Relaxed point defects in GeC (F-43m)

Each is one defect in a periodic cell, named by the atoms that it adds and removes. Nearby atoms may have rearranged, and its site needn't be the most stable one. Unless it was free, the lattice is the bulk crystal's, which may come from another functional.

One C vacancy (C63Ge64, charge -4), relaxed in r2SCAN:
127
Lattice="-9.1352 0 9.1352 0 9.1352 9.1352 -9.1352 9.1352 0" pbc="T T T"
Ge -4.557 2.283 2.279
Ge -6.853 4.582 2.279
Ge -9.139 6.881 2.284
Ge -11.393 9.13 2.285
C -3.425 3.431 3.424
C -5.709 5.717 3.421
C -7.997 7.986 3.43
C -10.298 10.275 3.44
Ge -6.872 6.875 4.542
Ge -9.139 9.13 4.535
Ge -11.406 11.407 4.549
Ge -6.852 2.284 4.577
Ge -9.136 4.572 4.575
Ge -4.571 4.572 4.561
Ge -13.697 9.131 4.571
C -5.706 3.431 5.707
C -7.982 5.709 5.706
C -3.426 5.714 5.705
C -10.278 7.99 5.714
C -5.71 7.995 5.698
C -12.56 10.285 5.706
C -7.997 10.277 5.698
C -10.28 12.565 5.702
Ge -2.281 4.571 6.848
Ge -9.136 6.841 6.843
Ge -4.571 6.861 6.846
Ge -11.425 9.132 6.841
Ge -6.853 9.137 6.833
Ge -9.135 11.419 6.835
Ge -9.131 2.279 6.886
Ge -11.414 4.559 6.854
Ge -6.867 4.554 6.865
Ge -15.983 9.131 6.877
Ge -13.715 11.408 6.86
C -7.979 3.431 7.986
C -10.273 5.707 7.993
C -5.707 5.712 7.985
C -12.553 7.991 7.989
C -7.993 7.993 7.988
C -3.424 7.993 7.987
C -14.827 10.28 7.971
C -10.279 10.279 7.988
C -5.71 10.276 7.989
C -12.562 12.566 7.986
C -7.995 12.562 7.988
C -10.279 14.851 7.987
Ge -11.383 2.28 9.136
Ge -9.132 4.533 9.136
Ge -13.693 4.573 9.13
Ge -11.424 6.842 9.131
Ge -6.852 6.841 9.131
Ge -15.983 6.883 9.13
Ge -13.731 9.131 9.129
Ge -9.139 9.133 9.127
Ge -4.556 9.136 9.132
Ge -11.431 11.42 9.131
Ge -6.849 11.423 9.128
Ge -13.718 13.693 9.144
Ge -9.135 13.717 9.132
Ge -11.403 16.006 9.147
Ge -18.093 9.294 9.316
Ge -16.126 11.256 9.283
C -10.281 3.432 10.285
C -12.56 5.71 10.284
C -7.992 5.705 10.274
C -14.836 7.988 10.27
C -10.278 7.993 10.274
C -5.709 7.992 10.274
C -12.568 10.278 10.271
C -7.994 10.277 10.274
C -3.42 10.275 10.276
C -14.835 12.573 10.264
C -10.278 12.562 10.271
C -5.709 12.562 10.275
C -12.561 14.845 10.265
C -7.994 14.853 10.273
C -10.291 17.118 10.275
Ge -16.185 9.32 11.219
Ge -18.116 11.245 11.269
Ge -11.401 4.553 11.398
Ge -9.135 6.841 11.415
Ge -13.724 6.875 11.394
Ge -11.432 9.138 11.414
Ge -6.848 9.132 11.419
Ge -13.737 11.417 11.415
Ge -9.139 11.423 11.419
Ge -15.987 13.671 11.415
Ge -11.427 13.708 11.417
Ge -13.698 15.978 11.418
C -10.28 5.71 12.559
C -12.567 7.995 12.557
C -7.994 7.993 12.559
C -14.846 10.272 12.554
C -10.277 10.276 12.558
C -5.709 10.278 12.559
C -17.136 12.572 12.564
C -12.557 12.558 12.556
C -7.991 12.562 12.558
C -14.846 14.844 12.557
C -10.278 14.835 12.559
C -12.568 17.125 12.56
Ge -11.419 6.859 13.696
Ge -9.135 9.137 13.713
Ge -13.727 9.159 13.674
Ge -15.988 11.417 13.663
Ge -11.426 11.417 13.708
Ge -18.255 13.69 13.681
Ge -13.705 13.696 13.698
Ge -15.985 15.978 13.705
Ge -11.417 15.984 13.699
C -10.279 7.992 14.844
C -12.561 10.265 14.841
C -7.99 10.276 14.849
C -14.847 12.557 14.843
C -10.273 12.555 14.842
C -17.139 14.845 14.84
C -12.56 14.839 14.844
C -14.843 17.125 14.836
Ge -11.398 9.156 16.004
Ge -13.694 11.418 15.975
Ge -15.985 13.708 15.974
Ge -18.253 16.007 16
Ge -13.704 15.985 15.986
C -10.274 10.265 17.128
C -12.561 12.555 17.129
C -14.845 14.836 17.125
C -17.129 17.121 17.114
